Relaxed surfaces of Hf10Ga3Sb3 (Fmm2)

Miller indices refer to the conventional cell with roughly a = 5.5 Å, b = 15.4 Å, c = 15.4 Å. A slab's termination, or an adsorbate's site, needn't be the most stable one. Unless it was free, the lattice is the bulk crystal's, which may come from another functional.

A (001) slab (6 Ga, 20 Hf and 6 Sb atoms), relaxed in RPBE with the first 14 atoms held:
32
Lattice="5.5744 0 0 2.7872 7.7977 0 0 0 28.8563" pbc="T T F"
Ga 1.394 3.899 11.351
Ga 4.181 3.899 11.351
Hf 5.574 1.615 12.4
Hf 2.787 6.183 12.4
Sb 2.787 0 12.742
Hf 2.787 2.812 13.61
Hf 5.574 4.985 13.61
Sb 5.574 2.574 15.247
Sb 2.787 5.224 15.247
Hf 1.41 0 15.345
Hf 4.165 0 15.345
Hf 2.787 2.73 16.862
Hf 5.574 5.068 16.862
Ga 2.787 0 17.807
Sb 2.787 2.604 7.443
Sb 5.574 5.194 7.443
Hf 1.417 0 7.807
Hf 4.157 0 7.807
Hf 5.574 2.722 9.029
Hf 2.787 5.076 9.029
Ga 0 0 10.141
Hf 2.787 1.609 10.312
Hf 5.574 6.188 10.312
Hf 5.574 1.557 18.087
Hf 2.787 6.24 18.087
Ga 1.394 3.899 18.997
Ga 4.181 3.899 18.997
Hf 2.787 1.711 20.166
Hf 5.574 6.087 20.166
Sb 0 0 20.788
Hf 5.574 3.172 21.286
Hf 2.787 4.625 21.286

A (001) slab (6 Ga, 20 Hf and 6 Sb atoms), relaxed in RPBE with the first 16 atoms held:
32
Lattice="5.5744 0 0 2.7872 7.7977 0 0 0 28.8563" pbc="T T F"
Sb 2.787 2.604 6.193
Sb 5.574 5.194 6.193
Hf 1.417 0 6.557
Hf 4.157 0 6.557
Hf 5.574 2.722 7.779
Hf 2.787 5.076 7.779
Ga 0 0 8.891
Hf 2.787 1.609 9.062
Hf 5.574 6.188 9.062
Ga 1.394 3.899 10.101
Ga 4.181 3.899 10.101
Hf 5.574 1.615 11.15
Hf 2.787 6.183 11.15
Sb 2.787 0 11.492
Hf 2.787 2.812 12.36
Hf 5.574 4.985 12.36
Sb 5.574 2.57 14.006
Sb 2.787 5.228 14.006
Hf 1.412 0 14.126
Hf 4.162 0 14.126
Hf 2.787 2.671 15.547
Hf 5.574 5.127 15.547
Ga 2.787 0 16.592
Hf 5.574 1.55 16.832
Hf 2.787 6.247 16.832
Ga 1.394 3.899 17.687
Ga 4.181 3.899 17.687
Hf 2.787 1.72 18.905
Hf 5.574 6.077 18.905
Sb 0 0 19.534
Hf 5.574 3.171 19.99
Hf 2.787 4.627 19.99

A (001) slab (6 Ga, 20 Hf and 6 Sb atoms), relaxed in RPBE with the first 16 atoms held:
32
Lattice="5.5744 0 0 2.7872 7.7977 0 0 0 28.8563" pbc="T T F"
Hf 5.574 3.172 6.32
Hf 2.787 4.625 6.32
Sb 0 0 6.818
Hf 2.787 1.711 7.44
Hf 5.574 6.087 7.44
Ga 1.394 3.899 8.61
Ga 4.181 3.899 8.61
Hf 5.574 1.557 9.519
Hf 2.787 6.24 9.519
Ga 2.787 0 9.799
Hf 2.787 2.73 10.744
Hf 5.574 5.068 10.744
Hf 1.41 0 12.261
Hf 4.165 0 12.261
Sb 5.574 2.574 12.36
Sb 2.787 5.224 12.36
Hf 2.787 2.829 14.025
Hf 5.574 4.969 14.025
Sb 2.787 0 14.867
Hf 5.574 1.624 15.182
Hf 2.787 6.174 15.182
Ga 1.394 3.899 16.322
Ga 4.181 3.899 16.322
Hf 2.787 1.602 17.31
Hf 5.574 6.195 17.31
Ga 0 0 17.458
Hf 5.574 2.713 18.613
Hf 2.787 5.085 18.613
Hf 1.415 0 19.804
Hf 4.159 0 19.804
Sb 2.787 2.601 20.186
Sb 5.574 5.197 20.186

A (001) slab with H added as an adsorbate (12 Ga, 1 H, 40 Hf and 12 Sb atoms), relaxed in RPBE with the first 32 atoms held:
65
Lattice="2.7872 7.7977 0 -11.1489 0 0 0 0 28.8563" pbc="T T F"
Sb -8.362 2.604 6.193
Sb -2.787 2.604 6.193
Sb -5.574 5.194 6.193
Sb 0 5.194 6.193
Hf -9.732 0 6.557
Hf -6.991 0 6.557
Hf -4.157 0 6.557
Hf -1.417 0 6.557
Hf -5.574 2.722 7.779
Hf 0 2.722 7.779
Hf -8.362 5.076 7.779
Hf -2.787 5.076 7.779
Ga -5.574 0 8.891
Ga 0 0 8.891
Hf -8.362 1.609 9.062
Hf -2.787 1.609 9.062
Hf -5.574 6.188 9.062
Hf 0 6.188 9.062
Ga -6.968 3.899 10.101
Ga -4.181 3.899 10.101
Ga -1.394 3.899 10.101
Ga 1.394 3.899 10.101
Hf -5.574 1.615 11.15
Hf 0 1.615 11.15
Hf -8.362 6.183 11.15
Hf -2.787 6.183 11.15
Sb -8.362 0 11.492
Sb -2.787 0 11.492
Hf -8.362 2.812 12.36
Hf -2.787 2.812 12.36
Hf -5.574 4.985 12.36
Hf 0 4.985 12.36
Sb -5.576 2.57 14.001
Sb 0.003 2.568 14.003
Sb -8.365 5.228 14.004
Sb -2.787 5.228 14.011
Hf -6.985 -0.001 14.125
Hf -4.163 0 14.132
Hf -1.413 0.001 14.132
Hf -6.949 7.795 14.123
Hf -8.363 2.671 15.545
Hf -2.784 2.669 15.547
Hf -5.58 5.125 15.546
Hf 0.001 5.126 15.541
Ga -5.569 7.792 16.586
Ga 0.001 7.796 16.6
Hf -5.568 1.57 16.83
Hf -0.005 1.55 16.831
Hf -8.362 6.25 16.825
Hf -2.794 6.264 16.842
Ga -6.977 3.899 17.69
Ga -4.179 3.908 17.679
Ga -1.385 3.905 17.681
Ga 1.392 3.899 17.686
Hf -8.367 1.705 18.885
Hf -2.774 1.739 18.912
Hf -5.594 6.075 18.911
Hf 0.003 6.069 18.918
Sb -5.593 0.031 19.54
Sb -8.35 7.781 19.534
Hf -5.556 3.164 19.974
Hf 0.004 3.164 19.995
Hf -8.377 4.602 19.998
Hf -2.765 4.662 19.96
H -4.785 5.004 20.552

A (001) slab with H added as an adsorbate (12 Ga, 1 H, 40 Hf and 12 Sb atoms), relaxed in RPBE with the first 32 atoms held:
65
Lattice="2.7872 7.7977 0 -11.1489 0 0 0 0 28.8563" pbc="T T F"
Sb -8.362 2.604 6.193
Sb -2.787 2.604 6.193
Sb -5.574 5.194 6.193
Sb 0 5.194 6.193
Hf -9.732 0 6.557
Hf -6.991 0 6.557
Hf -4.157 0 6.557
Hf -1.417 0 6.557
Hf -5.574 2.722 7.779
Hf 0 2.722 7.779
Hf -8.362 5.076 7.779
Hf -2.787 5.076 7.779
Ga -5.574 0 8.891
Ga 0 0 8.891
Hf -8.362 1.609 9.062
Hf -2.787 1.609 9.062
Hf -5.574 6.188 9.062
Hf 0 6.188 9.062
Ga -6.968 3.899 10.101
Ga -4.181 3.899 10.101
Ga -1.394 3.899 10.101
Ga 1.394 3.899 10.101
Hf -5.574 1.615 11.15
Hf 0 1.615 11.15
Hf -8.362 6.183 11.15
Hf -2.787 6.183 11.15
Sb -8.362 0 11.492
Sb -2.787 0 11.492
Hf -8.362 2.812 12.36
Hf -2.787 2.812 12.36
Hf -5.574 4.985 12.36
Hf 0 4.985 12.36
Sb -5.575 2.57 14.01
Sb 0.005 2.57 14.004
Sb -8.366 5.227 14.004
Sb -2.786 5.228 14.01
Hf -6.984 -0.001 14.117
Hf -4.165 0.001 14.117
Hf -1.413 0.005 14.125
Hf -6.948 7.792 14.125
Hf -2.782 2.673 15.548
Hf -5.58 5.124 15.548
Hf -8.362 2.67 15.555
Hf 0.001 5.128 15.555
Ga -2.798 0.011 16.583
Ga -5.563 7.786 16.583
Hf -0.005 1.547 16.823
Hf -5.571 1.554 16.844
Hf -2.79 6.244 16.844
Hf -8.357 6.251 16.823
Ga -6.975 3.913 17.705
Ga -4.181 3.899 17.687
Ga -1.387 3.885 17.705
Ga 1.394 3.899 17.691
Hf -8.337 1.694 18.865
Hf -2.808 1.722 18.908
Hf -5.554 6.076 18.908
Hf -0.025 6.104 18.865
Sb 0 0 19.524
Sb -5.574 0 19.556
Hf -5.583 3.153 19.985
Hf 0.058 3.184 20.036
Hf -8.419 4.614 20.036
Hf -2.779 4.644 19.985
H 1.394 3.899 21.37

A (001) slab with H added as an adsorbate (12 Ga, 1 H, 40 Hf and 12 Sb atoms), relaxed in RPBE with the first 32 atoms held:
65
Lattice="2.7872 7.7977 0 -11.1489 0 0 0 0 28.8563" pbc="T T F"
Hf -5.574 3.172 6.32
Hf 0 3.172 6.32
Hf -8.362 4.625 6.32
Hf -2.787 4.625 6.32
Sb -5.574 0 6.818
Sb 0 0 6.818
Hf -8.362 1.711 7.44
Hf -2.787 1.711 7.44
Hf -5.574 6.087 7.44
Hf 0 6.087 7.44
Ga -6.968 3.899 8.61
Ga -4.181 3.899 8.61
Ga -1.394 3.899 8.61
Ga 1.394 3.899 8.61
Hf -5.574 1.557 9.519
Hf 0 1.557 9.519
Hf -8.362 6.24 9.519
Hf -2.787 6.24 9.519
Ga -8.362 0 9.799
Ga -2.787 0 9.799
Hf -8.362 2.73 10.744
Hf -2.787 2.73 10.744
Hf -5.574 5.068 10.744
Hf 0 5.068 10.744
Hf -9.739 0 12.261
Hf -6.984 0 12.261
Hf -4.165 0 12.261
Hf -1.41 0 12.261
Sb -5.574 2.574 12.36
Sb 0 2.574 12.36
Sb -8.362 5.224 12.36
Sb -2.787 5.224 12.36
Hf -8.363 2.83 14.031
Hf -2.785 2.827 14.025
Hf -5.578 4.967 14.029
Hf 0.004 4.967 14.03
Sb -8.36 0 14.864
Sb -2.788 -0.001 14.869
Hf -5.574 1.618 15.178
Hf 0.002 1.615 15.176
Hf -8.363 6.167 15.181
Hf -2.788 6.167 15.183
Ga -6.97 3.895 16.327
Ga -4.185 3.893 16.319
Ga -1.386 3.892 16.321
Ga 1.393 3.894 16.33
Hf -8.365 1.595 17.313
Hf -2.784 1.599 17.32
Hf -5.581 6.198 17.306
Hf 0.005 6.197 17.311
Ga -8.362 7.789 17.453
Ga -2.788 7.796 17.455
Hf -5.578 2.718 18.613
Hf 0.005 2.7 18.626
Hf -8.36 5.099 18.649
Hf -2.789 5.072 18.603
Hf -9.716 0.019 19.79
Hf -6.964 0.006 19.812
Hf -4.191 -0.001 19.808
Hf -1.431 0.006 19.786
Sb -8.344 2.595 20.192
Sb -2.802 2.58 20.194
Sb -5.486 5.209 20.176
Sb -0.091 5.2 20.18
H -8.357 6.402 20.294
